Relaxed structures from a DFT study of interstitial O in a stack of amorphous HfO2 between TaN(001) electrodes

They can include metastable forms and reference structures, such as a clean host or a free molecule. Learned potentials proposed many of the starting structures, and made any amorphous part.

A periodic cell (Hf57N65O114Ta65), relaxed in r2SCAN:
301
Lattice="11.2093 0 0 0 11.2093 0 0.0931 0.4669 27.5963" pbc="T T T"
Ta 7.074 1.598 0.046
N 10.971 4.536 0.029
Ta 8.628 4.034 0.084
Ta 6.308 5.644 0.122
N 8.401 6.289 0.079
Ta 10.488 6.922 0.07
N 5.808 8.034 0.111
Ta 8.203 8.516 0.135
Ta 1.018 9.302 0.062
Ta 9.786 10.872 0.134
N 0.742 0.234 0.188
Ta 3.011 0.692 0.151
N 9.294 1.964 0.217
Ta 0.329 2.347 0.236
Ta 4.712 3.109 0.154
Ta 1.919 4.759 0.154
Ta 3.607 7.555 0.193
N 3.291 9.745 0.247
Ta 5.41 10.398 0.197
N 7.578 10.656 0.158
Ta 1.585 7.181 1.963
Ta 2.274 2.845 2.147
Ta 4.161 5.562 2.117
N 7.655 8.372 2.144
N 9.674 0.08 2.244
Ta 5.022 1.145 2.191
Ta 6.721 3.675 2.195
N 8.894 4.327 2.204
N 10.739 6.644 2.198
Ta 5.636 7.884 2.213
N 2.733 0.757 2.278
Ta 9.111 2.146 2.339
N 0.127 2.251 2.348
N 4.504 3.32 2.318
N 2.021 5.068 2.278
N 6.4 5.861 2.33
Ta 8.557 6.465 2.266
Ta 10.262 8.86 2.298
N 1.212 9.207 2.314
N 5.527 10.136 2.3
Ta 7.757 10.472 2.335
Ta 0.578 0.068 2.368
N 7.129 1.432 2.423
Ta 11.069 4.504 2.392
N 3.534 7.686 2.453
Ta 3.31 9.85 2.472
N 3.972 5.291 4.314
Ta 8.158 8.472 4.258
Ta 2.884 0.527 4.431
N 4.982 1.159 4.418
Ta 0.235 2.567 4.438
N 6.71 3.797 4.384
Ta 8.855 4.057 4.407
Ta 1.791 4.904 4.374
Ta 10.516 6.749 4.374
N 1.534 7.123 4.422
Ta 9.748 10.877 4.401
N 0.678 0.389 4.537
N 9.329 1.839 4.52
N 2.425 2.781 4.466
Ta 6.116 5.894 4.527
N 8.376 6.259 4.533
N 5.901 8.083 4.492
Ta 1.104 9.403 4.511
Ta 5.28 10.18 4.46
N 7.536 10.608 4.544
Ta 4.639 3.301 4.639
Ta 3.751 7.423 4.611
Ta 7.132 1.605 4.674
N 10.871 4.674 4.668
N 10.26 8.806 4.746
N 3.228 9.544 4.694
N 8.055 8.336 6.321
N 2.053 4.896 6.529
N 2.968 0.849 6.582
N 0.114 2.336 6.597
Ta 4.15 5.578 6.596
N 10.62 6.707 6.625
Ta 0.794 0.219 6.725
Ta 5.145 1.265 6.672
Ta 9.09 2.059 6.67
N 4.449 3.404 6.738
Ta 6.759 3.676 6.707
N 8.903 4.263 6.661
N 6.368 5.78 6.685
Ta 1.547 7.012 6.717
N 1.033 9.202 6.672
N 5.37 10.203 6.678
N 9.749 11.016 6.662
N 7.258 1.034 6.755
N 3.625 7.763 6.761
Ta 5.934 7.997 6.752
Ta 3.126 9.913 6.836
Ta 2.266 2.813 6.87
Ta 11.088 4.559 6.907
Ta 8.463 6.396 7
Ta 10.076 8.829 7
Ta 7.595 10.256 7.05
Ta 2.764 0.708 8.8
Ta 7.079 1.694 8.8
N 9.306 1.931 8.827
Ta 0.241 2.535 8.804
Ta 4.737 3.227 8.813
Ta 1.923 5.135 8.753
N 4.134 5.459 8.81
N 0.656 0.315 8.947
N 4.956 1.036 8.866
N 6.758 3.853 8.921
Ta 8.892 4.057 8.947
Ta 6.242 6.022 8.873
Ta 10.54 6.81 8.934
N 1.591 7.224 8.87
Ta 3.932 7.634 8.861
Ta 0.977 9.241 8.851
Ta 5.438 10.012 8.893
Ta 9.839 11.012 8.853
N 3.184 9.731 9.012
N 2.484 2.936 9.079
N 11.032 4.695 9.192
N 7.582 10.674 9.172
N 8.422 6.249 9.268
Ta 7.987 8.44 9.258
N 10.076 8.905 9.389
N 5.933 8.023 9.719
O 6.863 1.443 10.836
O 3.037 0.775 10.94
O 1.958 5.138 10.872
O 1.104 9.285 10.886
O 0.304 2.541 10.954
O 4.631 3.127 11.029
O 9.117 4.094 10.968
O 6.336 5.731 11.031
O 3.667 7.7 10.963
O 5.05 10.172 11.016
O 9.745 11.217 11.015
O 10.443 6.806 11.086
Hf 2.422 2.982 11.332
Hf 7.786 10.819 11.305
Hf 8.364 5.931 11.51
Hf 3.004 9.758 11.464
Hf 11.126 4.653 11.626
Hf 10.449 8.978 11.604
Hf 5.05 1.055 11.696
Hf 5.74 7.663 11.783
Hf 2.768 6.373 12.392
Hf 10.849 1.315 12.535
Hf 5.368 4.245 12.769
O 4.697 6.178 12.819
O 11.247 10.543 12.83
O 6.432 11.224 12.798
O 7.508 7.293 12.878
O 1.788 1.856 13.036
O 3.188 4.259 12.974
O 2.463 8.309 12.96
O 7.334 4.286 13.108
O 9.657 5.435 13.104
O 8.948 1.674 13.236
O 3.336 10.698 13.246
O 0.989 5.721 13.269
O 8.655 9.985 13.275
O 5.002 2.225 13.42
O 10.825 3.312 13.434
O 10.586 8.154 13.532
O 5.316 8.6 13.645
Hf 1.568 3.755 14.076
Hf 8.916 3.677 14.155
Hf 7.636 0.451 14.315
Hf 7.294 8.414 14.536
Hf 10.812 6.455 14.612
Hf 3.514 8.838 14.602
Hf 10.502 9.937 14.628
Hf 2.351 0.639 14.693
O 0.176 0.93 14.66
O 5.321 4.337 14.992
O 3.039 6.942 15.103
O 1.641 9.888 15.124
O 7.059 2.087 15.283
O 2.848 2.678 15.311
O 6.597 10.156 15.346
O 4.225 0.412 15.522
Hf 4.897 2.387 15.545
O 9.383 5.301 15.576
O 9.11 11.336 15.649
O 0.802 4.962 15.723
O 9.027 8.719 15.732
O 6.691 7.068 15.796
O 9.445 2.775 16.059
O 0.547 7.566 16.059
Hf 5.982 5.449 16.531
Hf 10.875 1.269 16.564
Hf 2.174 6.157 16.744
O 3.611 9.304 16.712
O 10.935 10.332 16.671
O 1.715 0.928 16.92
Hf 5.438 10.593 17.001
Hf 1.305 9.193 17.108
O 5.72 1.44 17.236
O 4.128 5.67 17.21
Hf 7.79 1.85 17.344
O 7.082 3.891 17.266
Hf 10.145 4.5 17.304
O 0.365 3.036 17.455
Hf 9.05 9.806 17.499
O 7.377 10.94 17.731
O 4.118 3.104 18.044
O 9.574 0.725 18.08
O 2.236 7.603 18.086
Hf 2.096 2.442 18.268
O 5.64 8.874 18.269
O 8.816 5.6 18.452
O 11.259 5.908 18.477
O 9.22 3.142 18.641
O 2.247 4.693 18.609
O 10.796 8.724 18.561
O 6.181 5.781 18.742
O 8.22 8.316 18.676
O 4.354 11.054 18.721
Hf 3.708 8.941 18.897
O 1.904 9.999 18.947
Hf 4.239 5.025 19.242
Hf 4.966 1.629 19.313
O 6.934 2.278 19.281
Hf 7.517 4.288 19.351
Hf 9.728 7.159 19.413
O 0.763 1.605 19.625
O 4.212 7.112 19.62
Hf 6.439 7.701 19.729
Hf 9.957 1.586 19.93
O 3.104 2.132 20.15
Hf 1.272 5.653 20.162
O 10.379 10.803 20.372
Hf 0.762 9.619 20.5
O 5.453 3.924 20.632
O 8.352 0.713 20.797
O 8.003 6.65 20.778
O 1.661 7.647 20.89
O 0.755 3.927 21.01
O 10.612 6.006 21.047
O 4.196 9.223 20.974
O 7.065 9.265 21.026
O 5.549 0.853 21.107
O 8.424 3.533 21.067
O 3.195 5.342 21.052
O 10.219 8.526 21.131
O 5.614 6.856 21.531
Hf 1.571 1.962 21.552
Hf 8.858 10.159 21.682
O 1.659 10.95 21.783
Hf 7.163 1.893 21.879
O 10.641 2.041 21.851
Hf 3.564 7.401 21.851
Hf 10.103 4.183 22.044
Hf 5.576 10.256 22.134
Hf 4.59 4.253 22.546
Hf 7.234 6.887 22.705
O 2.897 3.083 22.833
Hf 10.449 7.314 22.785
O 7.156 11.281 22.941
O 9.158 5.76 23.167
O 8.696 8.444 23.203
O 9.833 11.051 23.219
O 5.813 2.599 23.29
O 2.644 8.658 23.328
O 8.67 2.702 23.445
O 6.487 5.059 23.356
O 3.899 6.011 23.401
O 5.918 8.544 23.445
O 4.221 11.13 23.428
O 0.786 6.364 23.64
O 1.21 1.34 23.68
O 11.165 3.76 23.665
Hf 2.316 10.688 23.811
O 11.204 8.876 23.913
Hf 10.381 1.684 24.075
Hf 2.275 2.92 24.841
Hf 7.397 3.79 24.751
Hf 5.247 1.211 24.904
Hf 9.56 9.752 24.859
O 4.256 3.746 24.98
Hf 1.514 7.863 25.024
Hf 11.07 5.038 25.27
O 3.09 1.165 25.397
Hf 4.229 5.764 25.42
O 7.117 1.916 25.511
Hf 5.858 8.606 25.456
O 9.857 0.476 25.638
O 9.11 4.464 25.619
O 2.003 5.112 25.578
O 6.13 6.544 25.579
O 3.726 7.812 25.616
O 1.662 9.871 25.571
O 10.762 6.993 25.664
O 7.841 9.002 25.678
O 5.507 10.575 25.696
O 0.379 2.83 25.762
N 6.694 4.156 26.765
N 10.322 9.378 26.783
N 5.058 1.63 26.94
N 1.615 7.492 27.332
N 2.631 3.216 27.457
N 4.175 5.741 27.535
